Relaxed crystal structures

BaZn3O4 (I4/mcm), relaxed in r2SCAN:
{"group": "I4/mcm", "cell": {"a": 6.776, "c": 11.734}, "sites": [["Ba", "4a", 0, 0, 0.25], ["Zn", "4b", 0, 0.5, 0.25], ["Zn", "8h", 0.152, 0.652, 0], ["O", "16l", 0.163, 0.663, 0.1484]]}

BaZn3O4 (P3121), relaxed in r2SCAN:
{"group": "P3_121", "cell": {"a": 5.421, "c": 13.085}, "sites": [["Ba", "3b", 0.6204, 0, "5/6"], ["Zn", "3a", 0.6941, 0, "1/3"], ["Zn", "6c", 0.5934, 0.9628, 0.081], ["O", "6c", 0.4899, 0.5711, 0.1171], ["O", "6c", 0.9161, 0.2559, 1.0069]]}

BaZn3O4 (I-42m), relaxed in r2SCAN:
{"group": "I-42m", "cell": {"a": 5.214, "c": 8.132}, "sites": [["Ba", "2a", 0, 0, 0], ["Zn", "2b", 0, 0, 0.5], ["Zn", "4d", 0, 0.5, 0.25], ["O", "8i", 0.2032, 0.2032, 0.3421]]}

BaZn3O4 (C2221), relaxed in r2SCAN:
{"group": "C222_1", "cell": {"a": 5.262, "b": 9.316, "c": 10.216}, "sites": [["Ba", "4b", 0, 0.153, 0.25], ["Zn", "4a", 0.4514, 0, 0], ["Zn", "8c", 0.0406, 0.18, 0.5768], ["O", "4a", 0.0857, 0, 0], ["O", "4b", 0, 0.7453, 0.25], ["O", "8c", 0.0854, 0.3248, 0.0515]]}

BaZn3O4 (Pmc21), relaxed in r2SCAN:
{"group": "Pmc2_1", "cell": {"a": 7.174, "b": 5.77, "c": 5.508}, "sites": [["Ba", "2a", 0, 0.2139, 0], ["Zn", "2b", 0.5, 0.1764, 0.0062], ["Zn", "4c", 0.2823, 0.3317, 0.5017], ["O", "2a", 0, 0.2489, 0.5272], ["O", "2b", 0.5, 0.1486, 0.6393], ["O", "4c", 0.3014, 0.3611, 0.1508]]}

BaZn3O4 (P6522), relaxed in r2SCAN:
{"group": "P6_522", "cell": {"a": 5.403, "c": 26.891}, "sites": [["Ba", "6b", 0.5558, 0.1116, 0.75], ["Zn", "6a", 0.7888, 0, 0], ["Zn", "12c", 0.4845, 0.8459, 0.3686], ["O", "12c", 0.4203, 0.4793, 0.3908], ["O", "12c", 0.8121, 0.1445, 0.3334]]}

BaZn3O4 (Pnma), relaxed in r2SCAN:
{"group": "Pnma", "cell": {"a": 11.462, "b": 7.054, "c": 5.576}, "sites": [["Ba", "4c", 0.1127, 0.25, 0.2054], ["Zn", "4c", 0.392, 0.25, 0.7257], ["Zn", "8d", 0.1551, 0.0016, 0.717], ["O", "4c", 0.0657, 0.25, 0.72], ["O", "4c", 0.3877, 0.25, 0.3652], ["O", "8d", 0.1959, 0.5485, 0.3849]]}

BaZn3O4 (Pmn21), relaxed in r2SCAN:
{"group": "Pmn2_1", "cell": {"a": 6.995, "b": 5.787, "c": 5.605}, "sites": [["Ba", "2a", 0, 0.6788, 0.25], ["Zn", "2a", 0, 0.2966, 0.7468], ["Zn", "4b", 0.2536, 0.1655, 0.2533], ["O", "2a", 0, 0.2572, 0.3965], ["O", "2a", 0, 0.6454, 0.7772], ["O", "4b", 0.294, 0.8674, 0.4118]]}

BaZn3O4 (P21), relaxed in r2SCAN:
{"group": "P2_1", "cell": {"a": 6.812, "b": 5.467, "c": 5.963, "beta": 92.24}, "sites": [["Ba", "2a", 0.8167, 0.29, 0.8802], ["Zn", "2a", 0.3517, 0.3043, 0.8977], ["Zn", "2a", 0.1253, 0.2956, 0.4261], ["Zn", "2a", 0.5934, 0.3231, 0.3923], ["O", "2a", 0.1357, 0.2928, 0.0976], ["O", "2a", 0.5321, 0.4816, 0.1104], ["O", "2a", 0.8668, 0.454, 0.4726], ["O", "2a", 0.3721, 0.4539, 0.5896]]}

BaZn3O4 (P21), relaxed in r2SCAN:
{"group": "P2_1", "cell": {"a": 36.928, "b": 5.379, "c": 5.66, "beta": 90.05}, "sites": [["Ba", "2a", 0.0281, 0.84, 0.0728], ["Ba", "2a", 0.0882, 0.8439, 0.5731], ["Ba", "2a", 0.1428, 0.3447, 0.4213], ["Ba", "2a", 0.201, 0.3315, 0.9188], ["Ba", "2a", 0.2575, 0.8236, 0.0788], ["Zn", "2a", 0.0288, 0.3149, 0.4503], ["Zn", "2a", 0.0854, 0.3176, 0.949], ["Zn", "2a", 0.1447, 0.8174, 0.0482], ["Zn", "2a", 0.203, 0.8107, 0.55], ["Zn", "2a", 0.2592, 0.3106, 0.439], ["Zn", "2a", 0.3092, 0.3113, 0.911], ["Zn", "2a", 0.3052, 0.8219, 0.5828], ["Zn", "2a", 0.3538, 0.8174, 0.0809], ["Zn", "2a", 0.3478, 0.3212, 0.4143], ["Zn", "2a", 0.3933, 0.3197, 0.9119], ["Zn", "2a", 0.3916, 0.8227, 0.5808], ["Zn", "2a", 0.4372, 0.8197, 0.0851], ["Zn", "2a", 0.4348, 0.3218, 0.415], ["Zn", "2a", 0.4782, 0.3204, 0.9136], ["Zn", "2a", 0.4785, 0.8219, 0.5837], ["O", "2a", 0.0201, 0.953, 0.5154], ["O", "2a", 0.0385, 0.3649, 0.1043], ["O", "2a", 0.0959, 0.9591, 0.0142], ["O", "2a", 0.0758, 0.3707, 0.6034], ["O", "2a", 0.1336, 0.4607, -0.0133], ["O", "2a", 0.1564, 0.8759, 0.3897], ["O", "2a", 0.2107, 0.453, 0.4808], ["O", "2a", 0.1913, 0.8597, 0.8879], ["O", "2a", 0.2541, 0.952, 0.5252], ["O", "2a", 0.2646, 0.3403, 0.093], ["O", "2a", 0.315, 0.9515, 0.8923], ["O", "2a", 0.3039, 0.4512, 0.5838], ["O", "2a", 0.3508, 0.4498, 0.0871], ["O", "2a", 0.3478, 0.9482, 0.4058], ["O", "2a", 0.3956, 0.9512, 0.907], ["O", "2a", 0.3912, 0.4499, 0.5833], ["O", "2a", 0.4357, 0.45, 0.0866], ["O", "2a", 0.4352, 0.9498, 0.4128], ["O", "2a", 0.4795, 0.9506, 0.9116], ["O", "2a", 0.4781, 0.45, 0.5852]]}

SrZn3O4 (P3121), relaxed in r2SCAN:
{"group": "P3_121", "cell": {"a": 5.321, "c": 12.84}, "sites": [["Sr", "3b", 0.5968, 0, "5/6"], ["Zn", "3a", 0.7021, 0, "1/3"], ["Zn", "6c", 0.592, 0.9452, 0.08], ["O", "6c", 0.5073, 0.559, 0.1175], ["O", "6c", 0.9062, 0.2521, 1.0055]]}

SrZn3O4 (Pmn21), relaxed in r2SCAN:
{"group": "Pmn2_1", "cell": {"a": 6.884, "b": 5.827, "c": 5.434}, "sites": [["Sr", "2a", 0, 0.6689, 0.25], ["Zn", "2a", 0, 0.3068, 0.7406], ["Zn", "4b", 0.2524, 0.1628, 0.2455], ["O", "2a", 0, 0.2762, 0.3789], ["O", "2a", 0, 0.6507, 0.7907], ["O", "4b", 0.2828, 0.8571, 0.3887]]}

BaZn3O4 (P21), relaxed in r2SCAN:
{"group": "P2_1", "cell": {"a": 5.914, "b": 5.523, "c": 13.732, "beta": 90.47}, "sites": [["Ba", "2a", 0.178, 0, 0.1368], ["Ba", "2a", 0.292, 0.5153, 0.514], ["Zn", "2a", 0.1353, -0.0004, 0.6512], ["Zn", "2a", 0.1797, 0.9881, 0.8714], ["Zn", "2a", 0.1922, 0.003, 0.3743], ["Zn", "2a", 0.3131, 0.5043, 0.7576], ["Zn", "2a", 0.347, 0.4865, 0.0061], ["Zn", "2a", 0.3597, 0.494, 0.2509], ["O", "2a", 0.0862, 0.6514, 0.6711], ["O", "2a", 0.1645, 0.513, 0.128], ["O", "2a", 0.1651, 0.6587, 0.3441], ["O", "2a", 0.2373, 0.6376, 0.8849], ["O", "2a", 0.2528, 0.0319, 0.5152], ["O", "2a", 0.3298, 0.1439, 0.754], ["O", "2a", 0.3542, 0.1385, 0.9758], ["O", "2a", 0.4166, 0.1591, 0.2935]]}

SrZn3O4 (P21), relaxed in r2SCAN:
{"group": "P2_1", "cell": {"a": 5.897, "b": 5.364, "c": 13.671, "beta": 90.22}, "sites": [["Sr", "2a", 0.1732, 0, 0.1326], ["Sr", "2a", 0.2994, 0.5058, 0.5092], ["Zn", "2a", 0.1493, -0.012, 0.645], ["Zn", "2a", 0.1794, 0.9827, 0.8724], ["Zn", "2a", 0.1853, -0.0101, 0.3737], ["Zn", "2a", 0.3186, 0.4913, 0.7565], ["Zn", "2a", 0.3431, 0.4822, 0.0044], ["Zn", "2a", 0.3494, 0.4879, 0.2499], ["O", "2a", 0.1116, 0.6254, 0.6575], ["O", "2a", 0.1622, 0.5283, 0.1269], ["O", "2a", 0.1587, 0.6296, 0.3524], ["O", "2a", 0.2169, 0.6182, 0.8829], ["O", "2a", 0.2865, 0.0338, 0.5115], ["O", "2a", 0.3346, 0.1216, 0.7536], ["O", "2a", 0.3498, 0.1193, 0.9822], ["O", "2a", 0.3883, 0.1309, 0.2774]]}
